Relaxed surfaces of KYO2 (R-3m)

Miller indices refer to the conventional cell with roughly a = 3.4 Å, c = 18.4 Å. A slab's termination, or an adsorbate's site, needn't be the most stable one. Unless it was free, the lattice is the bulk crystal's, which may come from another functional.

A (0001) slab (8 K, 16 O and 8 Y atoms), relaxed in r2SCAN+rVV10 with the first 10 atoms held:
32
Lattice="3.4453 0 0 0 5.9674 0 0 0 40.1953" pbc="T T F"
Y 0 0 17.018
Y 1.723 2.984 17.018
O 0 1.989 18.172
O 1.723 4.973 18.172
K 1.723 0.995 20.098
K 0 3.978 20.098
O 0 0 22.023
O 1.723 2.984 22.023
Y 0 1.989 23.177
Y 1.723 4.973 23.177
K 0 0.129 8.062
O 1.723 5.055 9.647
O 0 1.926 9.78
Y 0 3.955 10.77
Y 1.723 1.005 10.938
O 1.723 3.026 11.978
O 0 5.926 12.037
K 1.723 4.951 13.921
K 0 2.008 13.951
O 1.723 0.997 15.861
O 0 3.977 15.868
O 1.723 0.996 24.327
O 0 3.976 24.334
K 1.723 2.965 26.245
K 0 0.021 26.274
O 0 1.947 28.218
O 1.723 5.014 28.158
Y 0 3.968 29.257
Y 1.723 1.018 29.426
O 1.723 3.047 30.415
O 0 5.885 30.548
K 1.723 4.843 32.133
